Relaxed crystal structures

Na2PdTe (P63/mmc), relaxed in PBE:
{"group": "P6_3/mmc", "cell": {"a": 4.8, "c": 9.694}, "sites": [["Pd", "2b", 0, 0, 0.25], ["Na", "4f", "1/3", "2/3", 0.5879], ["Te", "2c", "1/3", "2/3", 0.25]]}

NbHS2 (P63/mmc), relaxed in PBE:
{"group": "P6_3/mmc", "cell": {"a": 3.34, "c": 14.843}, "sites": [["H", "2b", 0, 0, 0.25], ["S", "4f", "1/3", "2/3", 0.6395], ["Nb", "2c", "1/3", "2/3", 0.25]]}

NbHSe2 (P63/mmc), relaxed in PBE:
{"group": "P6_3/mmc", "cell": {"a": 3.435, "c": 15.407}, "sites": [["H", "2b", 0, 0, 0.25], ["Se", "4f", "1/3", "2/3", 0.6354], ["Nb", "2c", "1/3", "2/3", 0.25]]}

Mg2PtSi (P63/mmc), relaxed in PBE:
{"group": "P6_3/mmc", "cell": {"a": 4.292, "c": 8.926}, "sites": [["Pt", "2b", 0, 0, 0.25], ["Mg", "4f", "1/3", "2/3", 0.5913], ["Si", "2c", "1/3", "2/3", 0.25]]}
